Relaxed structures: amorphous SiO2/HfO2 with an oxide layer of 75% Te and 25% Nb

Each slab has the added oxide between SiO2 below and HfO2 above. Learned potentials melted, quenched and relaxed it. DFT then relaxed only its middle, for up to 12 steps.

A slab (Hf24Nb2O113Si24Te6), relaxed in r2SCAN:
169
Lattice="10.5 0 0 0 10.5 0 0 0 30" pbc="T T F"
O 0.84 8.941 5.177
O 9.098 7.178 5.42
O 3.725 9.862 5.441
O 5.346 7.885 5.496
O 6.382 10.398 5.631
O 1.665 0.791 5.744
O 8.989 4.465 5.682
O 8.192 1.866 5.837
O 2.261 3.598 5.909
O 4.191 5.452 5.873
O 6.791 5.821 5.897
Si 2.143 9.735 5.881
Si 9.937 8.491 5.956
O 8.937 9.77 6.046
Si 5.168 9.394 6.064
Si 8.383 5.905 6.166
Si 7.77 0.373 6.345
Si 5.375 6.476 6.295
Si 1.586 2.216 6.506
Si 9.028 3.075 6.534
O 0.037 2.566 6.712
Si 2.922 4.879 6.7
O 1.899 6.135 6.939
O 2.336 8.826 7.243
O 10.449 7.977 7.411
Si 1.474 7.513 7.719
O 5.347 9.317 7.693
O 8.534 5.994 7.791
O 7.542 0.557 7.941
O 2.355 1.893 7.893
O 5.153 6.781 7.892
O 8.458 3.424 8.032
O 3.437 4.273 8.131
Si 5.214 8.133 8.807
Si 2.932 2.97 8.946
Si 8.52 4.809 8.902
O 1.421 7.093 9.266
Si 7.933 0.702 9.457
O 4.257 2.236 9.601
O 9.473 1.213 9.655
O 7.151 4.948 9.738
O 0.651 9.544 9.743
O 3.924 8.624 9.754
O 9.728 4.811 10.017
O 6.28 7.751 9.966
O 7.956 9.674 10.01
O 6.871 1.688 10.136
O 2.026 3.463 10.185
Si 0.822 8.06 10.402
Si 0.001 0.314 10.519
Si 5.44 2.185 10.707
O 1.268 1.139 10.928
O 9.79 7.761 10.914
Si 6.837 4.671 11.303
Si 3.503 8.73 11.347
Si 8.694 8.945 11.252
O 5.612 3.65 11.371
Si 1.595 2.599 11.495
O 2.023 8.016 11.513
Si 9.721 4.445 11.622
Si 6.212 7.571 11.589
O 9.649 10.175 11.794
O 5.13 1.201 11.939
O 0.214 3.24 12.007
O 8.189 4.09 11.991
O 6.38 6.036 12.017
O 4.774 8.077 12.133
O 3.19 10.139 12.081
O 7.516 8.367 12.188
O 2.813 2.316 12.515
O 10.241 5.664 12.57
Si 3.767 0.996 12.787
Te 0.695 9.36 13.997
O 0.944 0.657 14.11
O 4.077 0.812 14.347
Te 0.114 5.757 14.46
O 0.988 4.121 14.668
O 2.304 8.694 14.767
O 8.886 5.34 15.027
O 9.289 2.334 15.055
O 9.874 8.982 15.325
O 6.467 1.772 15.572
Te 0.52 2.357 15.754
Te 4.686 1.516 16.091
Hf 8.144 1.927 16.68
Te 3.006 8.691 16.652
O 9.98 0.667 16.866
Nb 8.234 5.733 16.912
O 4.87 10.409 16.899
O 6.751 6.694 17.049
O 1.994 10.223 17.025
O 9.347 7.216 17.054
O 1.722 7.359 17.078
O 7.667 10.369 17.123
O 10.346 3.466 17.158
O 7.464 3.801 17.18
Nb 9.342 9.359 17.172
O 0.122 9.092 18.633
O 3.033 1.587 18.803
O 8.23 1.841 18.825
O 5.73 1.857 18.786
O 8.211 5.484 18.914
O 2.941 5.555 18.902
O 2.86 8.775 18.947
O 5.603 8.772 18.943
O 8.144 8.758 18.866
O 5.675 5.3 19.028
O 0.368 5.368 18.954
Hf 6.682 0.013 19.076
Hf 1.648 0.118 19.133
O 0.503 1.783 19.127
Te 1.367 3.597 19.098
Hf 1.608 7.003 19.111
Hf 6.769 3.585 19.228
Hf 6.665 7.074 19.257
Hf 4.172 1.797 20.395
Hf 4.149 5.317 20.443
Hf 9.427 1.767 20.462
Hf 9.454 5.444 20.49
Hf 4.17 8.814 20.5
Hf 9.399 8.881 20.478
O 5.268 0.087 20.608
O 0.001 3.62 20.584
O 0.034 7.209 20.552
O 0.024 0.023 20.709
O 5.229 3.518 20.662
O 5.254 7.069 20.747
O 7.937 0.082 20.791
O 2.662 3.569 20.799
O 2.732 0.045 20.889
O 7.996 3.603 20.855
O 2.713 7.116 20.919
O 7.968 7.091 20.901
O 3.835 1.83 22.562
O 9.084 1.842 22.553
O 3.837 5.336 22.56
O 9.087 5.328 22.553
O 3.834 8.833 22.561
O 9.082 8.829 22.552
O 1.31 1.835 22.747
O 6.558 1.835 22.748
O 6.561 5.333 22.746
O 1.307 8.835 22.747
O 6.556 8.835 22.749
O 1.313 5.336 22.752
Hf 2.427 0.084 23.043
Hf 7.673 0.085 23.036
Hf 2.43 3.584 23.044
Hf 7.681 3.584 23.039
Hf 2.429 7.085 23.045
Hf 7.676 7.084 23.035
Hf 5.095 1.832 24.143
Hf 10.342 1.834 24.137
Hf 5.098 5.332 24.142
Hf 10.342 5.332 24.139
Hf 5.092 8.832 24.144
Hf 10.34 8.832 24.136
O 3.801 0.083 24.515
O 9.05 0.085 24.501
O 3.806 3.586 24.514
O 9.053 3.586 24.514
O 3.804 7.085 24.517
O 9.052 7.081 24.505
O 0.991 0.084 24.565
O 6.244 0.084 24.568
O 0.995 3.582 24.567
O 6.248 3.583 24.566
O 0.992 7.085 24.569
O 6.246 7.082 24.565

A slab (Hf24Nb2O113Si24Te6), relaxed in r2SCAN:
169
Lattice="10.5 0 0 0 10.5 0 0 0 30" pbc="T T F"
O 9.739 0.756 5.167
O 1.187 9.284 5.297
O 9.006 8.667 5.495
O 8.738 3.546 5.594
O 8.251 6.157 5.579
Si 10.173 9.781 5.753
O 3.973 8.956 5.896
O 6.047 0.08 6.012
O 2.245 6.961 5.954
Si 9.345 2.083 6.078
O 5.645 2.652 6.104
O 3.972 4.904 6.103
O 6.487 8.022 6.165
Si 2.411 8.58 6.169
Si 8.047 7.609 6.292
Si 8.325 4.835 6.516
O 3.032 2.526 6.622
Si 5.438 9.182 6.572
O 0.265 2.458 6.744
Si 4.377 3.445 6.735
Si 6.451 1.424 6.816
O 8.058 1.578 6.938
Si 2.793 5.747 6.882
Si 1.647 2.975 7.376
O 1.712 4.614 7.354
O 6.914 4.845 7.363
O 10.213 9.863 7.374
O 9.506 5.06 7.628
O 2.159 9.079 7.705
O 8.411 7.379 7.901
O 3.34 6.514 8.195
O 5.422 9.258 8.215
O 5.941 1.275 8.349
O 4.755 3.789 8.296
O 0.404 7.352 8.298
Si 0.667 8.96 8.318
Si 9.608 6.411 8.527
Si 6.05 4.673 8.743
O 1.731 2.239 8.806
O 8.071 9.95 9.299
O 5.495 5.987 9.461
Si 3.912 6.27 9.645
O 7.151 4.066 9.701
Te 6.668 8.93 9.691
O 0.511 9.365 9.842
Si 5.535 1.257 9.953
O 9.219 6.071 10.027
O 3.964 1.668 10.129
O 2.944 5.082 10.137
Si 2.375 1.934 10.332
O 5.626 10.263 10.601
O 3.931 7.459 10.717
O 6.485 2.122 11.03
O 1.627 0.698 11.145
Si 7.064 3.637 11.239
Si 0.973 9.698 11.335
O 2.264 3.132 11.475
Si 2.102 4.76 11.472
O 0.509 4.946 11.492
Si 9.489 5.46 11.496
O 8.504 4.175 11.818
O 2.068 8.656 11.893
O 5.904 4.461 12.048
Si 3.159 7.521 12.149
O 10.23 9.338 12.351
O 2.661 5.968 12.471
O 9.283 6.734 12.458
O 4.168 8 13.303
Si 9.844 8.03 13.299
Te 5.48 5.046 13.826
O 4.033 3.864 13.954
O 0.513 7.461 14.242
Te 3.772 1.816 14.255
O 8.597 8.461 14.254
O 6.913 4.215 14.633
Si 3.989 8.793 14.746
O 4.563 10.308 14.685
O 2.384 8.93 14.979
O 2.339 2.142 15.366
O 5.229 2.173 15.419
O 4.716 7.813 15.813
Si 8.471 7.986 15.812
Te 6.582 0.847 15.881
O 7.76 6.521 16.023
Te 1.296 7.79 16.116
O 7.619 2.293 16.499
O 9.934 8.278 16.531
O 7.311 8.859 16.537
Hf 7.511 4.318 16.663
Te 1.295 2.834 17.145
Hf 6.056 7.34 17.187
O 9.298 4.697 17.294
O 5.799 5.256 17.277
O 5.652 0.422 17.407
O 1.933 9.047 17.445
O 2.32 4.381 17.473
O 2.322 1.574 18.041
O 5.114 8.252 18.735
O 7.398 3.696 18.939
O 0.076 0.855 19.036
O 0.53 3.481 19.028
O 7.428 6.242 18.987
Hf 1.92 10.237 19.047
O 7.696 0.889 19.148
O 0.667 5.984 19.148
O 3.869 6.013 19.073
O 7.678 8.949 19.206
Hf 9.27 4.984 19.266
O 0.19 8.934 19.34
Hf 5.886 10.199 19.291
O 4.012 3.526 19.407
Hf 5.672 4.88 19.439
O 3.905 0.178 19.486
Nb 2.34 4.88 19.487
Nb 9.157 10.196 19.74
Hf 4.082 7.588 20.528
Hf 3.862 1.943 20.637
Hf 0.396 2.23 20.65
Hf 7.467 2.374 20.594
Hf 0.587 7.448 20.633
Hf 7.459 7.508 20.628
O 5.77 1.207 20.741
O 9.256 6.458 20.744
O 2.013 1.082 20.837
O 2.334 8.829 20.783
O 9.222 3.675 20.949
O 2.343 6.308 20.916
O 5.703 6.356 20.868
O 2.095 3.679 21.042
O 9.196 1.077 21.123
O 5.955 3.73 21.111
O 5.74 8.935 21.086
O 9.129 8.937 21.202
O 0.469 2.523 22.737
O 3.994 2.523 22.739
O 7.482 2.521 22.742
O 0.484 7.773 22.735
O 4.004 7.775 22.732
O 7.494 7.772 22.737
O 0.487 5.048 22.935
O 3.992 5.05 22.936
O 7.488 5.051 22.941
O 0.485 10.301 22.928
O 3.99 10.302 22.926
O 7.488 10.302 22.935
Hf 2.237 3.942 23.22
Hf 5.74 3.937 23.228
Hf 9.234 3.936 23.226
Hf 2.238 9.192 23.212
Hf 5.74 9.188 23.216
Hf 9.236 9.187 23.218
Hf 0.481 1.274 24.32
Hf 3.986 1.273 24.321
Hf 7.484 1.274 24.328
Hf 0.49 6.526 24.321
Hf 3.995 6.528 24.32
Hf 7.493 6.528 24.327
O 2.235 0.133 24.738
O 5.732 0.128 24.743
O 9.237 0.128 24.745
O 2.229 2.572 24.687
O 5.734 2.57 24.705
O 9.228 2.571 24.703
O 2.241 5.386 24.744
O 9.243 5.38 24.75
O 2.245 7.826 24.684
O 5.745 7.824 24.695
O 9.241 7.823 24.698
O 5.739 5.382 24.752

A slab (Hf24Nb2O113Si24Te6), relaxed in r2SCAN:
169
Lattice="10.5 0 0 0 10.5 0 0 0 30" pbc="T T F"
O 0.157 7.94 5.321
O 8.508 2.124 5.354
O 2.84 7.321 5.404
O 8 7.351 5.365
O 0.565 1.267 5.508
O 2.162 9.77 5.518
O 5.884 2.443 5.593
O 5.411 6.386 5.569
O 3.276 1.653 5.725
O 7.429 4.682 5.722
O 9.048 9.944 5.72
Si 1.643 8.293 5.901
Si 9.534 1 5.987
Si 7.337 3.072 6.027
Si 6.974 6.236 6.04
Si 9.2 8.319 5.971
Si 1.981 0.748 6.134
Si 3.934 6.487 6.263
Si 4.66 1.943 6.543
O 3.195 5.057 6.488
O 4.979 0.571 7.359
O 1.437 8.235 7.498
O 9.583 1.3 7.59
O 7.467 2.858 7.635
O 4.41 3.12 7.632
O 7.012 6.582 7.642
O 9.196 7.953 7.574
O 4.149 7.168 7.705
O 1.915 0.639 7.779
Si 3.121 4.091 7.776
O 1.792 3.168 7.908
O 7.395 0.229 8.205
Si 8.22 1.629 8.393
Si 5.835 0.018 8.612
Si 8.152 7.243 8.602
Si 1.863 1.843 8.871
O 5.427 8.978 8.866
O 3.118 4.965 9.121
Si 4.339 7.844 9.135
Si 1.444 8.317 9.078
O 8.687 6.002 9.521
O 2.964 8.563 9.605
O 0.942 6.882 9.657
O 7.751 8.372 9.661
O 3.219 1.949 9.775
O 8.532 2.18 9.846
O 0.501 9.425 9.799
O 0.683 1.786 9.951
O 5.734 0.741 10.077
O 4.653 6.668 10.272
Si 3.631 5.41 10.568
Si 8.668 5.733 11.126
Si 3.531 2.516 11.259
O 4.199 4.031 11.26
Si 0.996 6.6 11.258
Si 7.757 8.546 11.269
Si 8.387 2.673 11.366
Si 0.199 9.393 11.406
O 8.023 4.276 11.472
O 2.422 5.889 11.547
Si 0.716 1.78 11.579
O 10.211 5.706 11.655
O 9.119 9.318 11.695
O 6.536 9.492 11.702
Si 6.048 0.629 11.761
O 7.832 6.98 11.822
O 7.24 1.75 11.985
O 2.09 2.535 12.046
O 0.913 8.052 12
O 0.784 0.236 12.084
O 4.554 1.539 12.05
O 9.845 2.473 12.077
O 5.915 0.324 13.558
Te 5.667 4.748 13.966
Te 4.69 1.393 14.485
O 6.136 3.011 14.461
O 3.395 10.281 14.502
O 3.897 4.654 14.594
O 1.833 8.113 14.707
Te 3.657 8.455 14.891
O 10.078 6.314 15.267
O 6.254 5.716 15.44
O 9.214 9.03 15.603
O 1.65 4.613 15.754
Nb 0.147 7.988 15.762
O 5.457 0.917 16.194
O 8.176 1.302 16.223
Te 7.094 10.296 16.325
O 8.586 4.502 16.443
Te 3.287 4.586 16.589
O 3.596 6.42 16.701
O 4.074 8.883 16.673
Hf 0.015 5.066 16.863
O 1.116 9.288 17.028
O 0.08 2.914 17.191
Hf 7.081 5.644 17.279
Te 1.919 0.522 17.414
O 6.596 7.706 17.433
Hf 8.553 2.757 17.541
O 0.468 7.003 17.502
O 6.85 3.77 18.143
Hf 4.61 7.602 18.231
O 7.096 10.336 18.222
O 0.419 0.727 18.516
O 1.954 4.664 18.469
O 8.471 6.548 18.476
O 5.438 5.745 18.675
O 9.73 4.488 18.801
O 2.699 9.88 18.765
O 2.533 1.982 18.902
Hf 1.03 8.34 19
O 9.47 9.069 19.06
Hf 0.631 2.968 19.232
Nb 7.669 8.264 19.155
O 8.989 2.016 19.375
O 2.905 7.311 19.369
O 5.723 8.676 19.578
O 5.633 2.09 19.926
Hf 5.895 4.056 19.963
O 0.523 6.835 20.23
Hf 5.907 0.21 20.293
Hf 9.621 0.355 20.275
Hf 2.328 5.585 20.3
Hf 9.264 5.745 20.333
Hf 2.359 0.599 20.446
O 7.91 7.318 20.7
O 0.883 9.636 20.741
O 0.733 4.374 20.839
O 7.669 4.446 20.813
O 4.037 4.503 20.759
O 7.754 10.005 20.772
O 0.673 1.701 20.85
O 4.116 10.171 20.911
O 2.444 0.437 22.487
O 5.942 0.444 22.483
O 9.439 0.44 22.484
O 2.443 5.689 22.488
O 5.94 5.695 22.485
O 9.442 5.69 22.483
O 2.441 3.16 22.679
O 5.941 3.167 22.677
O 9.442 3.163 22.679
O 2.441 8.41 22.681
O 5.941 8.418 22.684
O 9.442 8.412 22.674
Hf 0.692 4.277 22.969
Hf 4.19 4.28 22.969
Hf 7.692 4.281 22.966
Hf 0.692 9.526 22.966
Hf 4.19 9.529 22.971
Hf 7.692 9.531 22.967
Hf 2.441 1.69 24.071
Hf 5.941 1.694 24.067
Hf 9.44 1.692 24.069
Hf 2.441 6.94 24.072
Hf 5.941 6.944 24.072
Hf 9.441 6.943 24.066
O 0.69 0.396 24.438
O 4.192 0.398 24.444
O 7.691 0.399 24.442
O 0.691 5.647 24.44
O 4.192 5.648 24.444
O 7.692 5.649 24.44
O 0.691 2.838 24.498
O 4.19 2.84 24.495
O 7.69 2.841 24.492
O 0.688 8.089 24.495
O 4.189 8.09 24.499
O 7.694 8.091 24.494

A slab (Hf24Nb2O113Si24Te6), relaxed in r2SCAN:
169
Lattice="10.5 0 0 0 10.5 0 0 0 30" pbc="T T F"
O 2.934 7.616 5.058
O 2.021 5.082 5.212
O 2.283 10.496 5.426
O 10.009 3.853 5.577
O 4.697 5.555 5.616
Si 3.159 6.142 5.742
O 1.854 2.555 5.832
O 7.084 4.106 5.832
Si 2.674 8.983 5.94
Si 1.091 3.98 6.01
O 6.705 0.15 6.191
Si 2.622 1.268 6.41
O 4.266 1.364 6.398
Si 8.585 3.684 6.423
O 9.384 10.019 6.387
Si 6.032 5.204 6.506
O 4.204 9.258 6.517
Si 5.177 0.056 6.797
O 8.49 2.088 6.767
O 6.965 6.523 6.76
O 1.292 8.655 6.772
Si 8.154 0.487 6.918
O 9.471 7.399 6.99
Si 10.236 8.835 7.183
O 2.877 6.383 7.329
O 1.141 4.42 7.576
O 8.774 4.814 7.604
Si 8.352 6.4 7.622
O 2.164 1.002 7.97
O 5.543 4.683 7.98
Si 2.068 5.465 8.393
O 5.476 10.496 8.36
O 8.065 0.122 8.496
O 10.206 9.215 8.763
O 0.118 1.253 9.204
O 3.184 4.638 9.242
O 8.076 6.8 9.171
Si 9.519 0.099 9.322
O 1.091 6.388 9.265
Si 4.793 4.5 9.382
Si 1.817 1.152 9.636
Si 4.643 0.043 9.736
O 3.507 1.151 9.922
O 5.328 3.11 9.984
O 3.96 9.094 10.121
O 5.21 5.643 10.446
O 1.655 2.569 10.607
Si 8.265 7.138 10.722
O 1.633 10.239 10.663
O 5.822 0.55 10.753
Si 0.809 6.555 10.841
O 9.1 0.289 10.92
Si 5.933 2.114 11.081
O 7.61 8.578 11.118
Si 2.673 9.091 11.149
O 7.52 2.489 11.239
O 9.828 7.127 11.155
O 0.822 5.036 11.446
O 1.907 7.645 11.358
Si 0.921 3.429 11.717
O 7.469 6.076 11.694
Si 8.786 1.648 11.776
Si 5.853 5.963 11.868
O 9.977 2.699 12.07
O 5.2 7.334 12.363
O 5.179 2.327 12.508
O 3.439 9.31 12.624
Te 7.989 9.381 12.91
O 5.532 4.877 13.028
O 8.25 0.84 13.146
O 6.124 9.674 13.062
O 1.743 3.459 13.166
Si 4.824 8.664 13.163
Si 5.257 3.427 13.656
O 3.053 5.826 14.547
O 6.557 3.146 14.617
O 3.973 3.311 14.637
O 4.727 8.265 14.748
Te 2.265 4.162 14.844
O 7.792 9.131 15.039
O 0.291 5.742 15.248
Te 9.008 5.21 15.561
Te 7.339 1.792 15.656
O 5.942 0.433 15.811
O 9.103 3.386 15.808
Hf 3.628 7.164 16.001
O 1.839 8.041 15.985
Te 0.911 10.061 16.176
Nb 6.549 9.185 16.419
O 6.945 7.166 16.552
O 2.695 10.397 16.686
O 0.644 1.247 17.142
O 4.638 5.639 17.13
O 6.721 2.463 17.289
O 2.189 5.597 17.29
Hf 0.733 6.918 17.304
O 4.784 8.453 17.332
O 9.439 5.757 17.352
O 10.447 8.958 17.465
O 3.932 2.988 17.789
O 7.645 9.611 17.845
Nb 6.174 6.322 18
Hf 2.528 1.477 18.061
O 7.211 4.86 18.353
O 4.387 0.62 18.531
Te 8.884 1.858 18.542
Hf 3.354 4.696 18.738
O 2.26 7.686 18.781
Hf 5.493 2.223 18.98
O 1.792 3.326 18.963
Hf 3.799 9.17 19.126
O 10.287 6.987 19.209
O 9.647 3.465 19.27
O 9.753 0.412 19.45
O 5.045 6.989 19.441
O 7.71 7.233 19.355
Hf 9.107 8.894 19.374
O 2.131 10.496 19.389
Hf 8.878 5.405 19.49
O 7.409 1.755 19.725
O 5.074 4.073 19.859
O 5.471 9.55 20.261
O 2.488 5.331 20.578
Hf 1.44 7.236 20.6
O 0.251 8.905 20.663
Hf 0.939 3.613 20.781
Hf 6.29 7.741 20.856
Hf 0.851 0.364 20.956
O 3.15 8.486 21.049
O 7.915 9.326 21.001
O 5.081 1.814 21.055
O 2.262 1.987 21.115
O 7.777 4.87 21.105
O 10.331 5.37 21.122
O 10.223 2.044 21.352
Hf 6.049 3.975 21.777
Hf 6.194 0.302 21.881
O 5.235 6.003 21.989
O 7.678 7.179 22.343
O 7.113 2.335 22.411
O 5.648 8.673 22.566
O 2.121 10.482 22.564
O 1.756 3.837 22.69
O 1.975 7.097 22.704
O 10.132 10.457 22.688
Hf 3.332 1.845 22.826
Hf 8.971 5.525 22.944
O 10.018 7.315 22.942
Hf 8.938 1.702 22.979
O 4.381 3.664 22.979
Hf 3.275 5.458 23.004
Hf 3.563 8.882 23.013
O 9.627 3.621 23.183
O 7.631 0.118 23.347
O 4.559 0.306 23.251
Hf 8.634 8.825 23.349
O 7.062 5.038 23.724
Hf 6.189 6.902 23.803
O 4.193 7.048 24.064
Hf 0.939 0.055 24.277
Hf 0.763 3.67 24.384
Hf 0.878 7.208 24.403
O 2.151 1.887 24.489
O 2.232 8.933 24.643
O 10.147 1.705 24.671
O 2.144 5.312 24.712
O 10.168 5.496 24.724
O 7.464 8.028 24.754
O 10.205 8.965 24.828

A slab (Hf24Nb2O113Si24Te6), relaxed in r2SCAN:
169
Lattice="10.5 0 0 0 10.5 0 0 0 30" pbc="T T F"
O 0.076 7.246 5.148
O 2.615 6.814 5.324
O 3.907 4.44 5.729
O 7.717 6.801 5.678
O 5.443 2.107 5.815
O 1.752 9.341 5.79
O 6.523 4.466 5.866
Si 1.427 7.761 5.9
O 3.986 0.092 5.974
O 5.176 6.732 5.967
Si 9.23 7.217 6.077
Si 3.738 6.014 6.157
O 6.92 10.473 6.16
Si 5.208 3.607 6.292
O 9.103 8.836 6.263
Si 6.545 5.991 6.434
Si 5.449 0.635 6.494
Si 2.524 10.424 6.722
O 1.488 1.186 6.948
Si 8.323 10.082 6.931
O 9.348 0.839 7.133
O 9.539 5.99 7.122
O 10.342 3.313 7.162
O 1.266 7.563 7.517
Si 0.108 1.765 7.642
O 3.376 6.123 7.742
O 5.057 3.62 7.908
Si 10.142 4.735 7.942
O 5.37 0.556 8.114
O 6.45 5.825 8.084
O 2.964 9.984 8.241
O 7.96 9.428 8.357
Si 2.001 6.512 8.513
O 1.083 5.178 8.553
Si 5.653 4.68 8.972
Si 4.172 0.146 9.119
O 0.191 1.759 9.261
O 9.201 4.616 9.263
O 6.688 3.892 9.91
O 2.406 7.139 9.89
O 3.673 1.403 9.998
O 4.446 5.1 9.986
Si 8.057 9.22 9.981
O 4.762 9.629 10.171
O 9.544 8.729 10.49
O 7.676 0.17 10.618
O 6.873 8.221 10.576
Si 0.25 2.179 10.828
Si 9.637 4.874 10.814
O 0.297 3.769 11.084
O 10.247 6.32 11.109
Si 5.478 8.74 11.284
O 1.545 1.519 11.509
Si 3.143 1.702 11.488
Si 6.928 3.892 11.503
Si 4.147 4.681 11.535
Si 2.763 7.188 11.454
O 9.525 1.61 11.676
O 4.279 7.725 11.674
Si 10.314 7.843 11.688
O 3.576 3.204 11.808
O 8.339 4.634 11.769
Si 8.02 1.115 11.878
O 6.983 2.348 11.954
O 1.471 8.067 11.962
O 2.986 5.685 12.074
O 5.657 4.656 12.211
O 3.614 0.656 12.67
O 5.814 9.486 12.668
O 9.582 8.082 13.057
O 7.957 0.327 13.281
Si 6.739 9.906 13.912
Te 2.426 10.411 14.007
O 3.449 8.897 14.445
O 7.521 8.608 14.505
O 1.368 7.082 14.862
O 6.676 2.934 15.046
Te 9.337 8.933 14.979
O 6.115 0.188 15.14
Te 5.683 4.476 15.183
O 0.246 4.067 15.277
O 2.913 1.024 15.376
O 3.996 3.669 15.367
O 9.332 7.223 15.72
Nb 0.13 5.807 16.008
Te 2.776 7.649 15.966
O 8.825 2.411 16.183
Hf 7.167 1.356 16.427
Te 0.158 2.486 16.526
O 8.681 9.951 16.61
O 1.942 9.123 16.723
Hf 3.64 2.267 16.828
O 5.777 4.95 16.966
O 1.874 3.356 17.218
O 9.392 5.202 17.227
O 1.604 6.112 17.18
O 5.497 1.926 17.267
O 10.149 2.997 18.35
O 3.223 0.884 18.434
O 7.585 0.83 18.497
O 0.275 0.527 18.623
O 3.876 3.445 18.622
O 0.178 8.473 18.577
O 7.369 3.46 18.709
O 3.844 5.935 18.695
O 3.786 8.705 18.688
O 7.208 8.694 18.696
Hf 2.184 4.731 18.804
O 7.389 5.895 18.808
Hf 1.893 9.725 18.827
Hf 9.042 9.777 18.788
Te 5.507 9.717 18.919
Hf 5.605 4.599 18.962
Nb 8.922 4.639 19.068
O 0.26 5.413 19.24
Hf 3.65 1.989 20.142
Hf 0.226 1.898 20.157
Hf 7.326 2.007 20.156
O 1.899 3.109 20.156
Hf 0.25 7.203 20.213
Hf 3.739 7.218 20.231
Hf 7.295 7.268 20.25
O 5.524 3.037 20.389
O 1.969 8.345 20.355
O 5.504 8.43 20.42
O 9.02 8.358 20.398
O 5.472 0.522 20.462
O 9.068 3.181 20.504
O 1.997 0.559 20.641
O 9.014 0.563 20.594
O 5.531 5.87 20.644
O 2.175 5.84 20.661
O 8.919 5.843 20.699
O 0.268 1.719 22.321
O 3.758 1.718 22.321
O 7.264 1.714 22.319
O 0.271 6.966 22.302
O 3.754 6.966 22.303
O 7.264 6.96 22.3
O 0.266 4.436 22.514
O 3.766 4.437 22.514
O 7.265 4.432 22.505
O 0.269 9.691 22.504
O 3.764 9.691 22.504
O 7.266 9.687 22.497
Hf 2.016 0.31 22.801
Hf 5.516 0.304 22.796
Hf 9.017 0.304 22.797
Hf 5.516 5.548 22.788
Hf 9.016 5.547 22.788
Hf 2.015 5.554 22.793
Hf 0.266 2.967 23.908
Hf 3.765 2.967 23.907
Hf 7.266 2.965 23.904
Hf 0.268 8.214 23.889
Hf 3.764 8.216 23.889
Hf 7.266 8.213 23.884
O 2.015 1.671 24.284
O 5.516 1.669 24.274
O 9.015 1.667 24.276
O 2.016 4.116 24.327
O 5.519 4.114 24.326
O 9.012 4.112 24.326
O 2.014 6.921 24.267
O 5.514 6.92 24.254
O 9.017 6.917 24.256
O 2.016 9.364 24.32
O 5.518 9.36 24.316
O 9.014 9.357 24.314
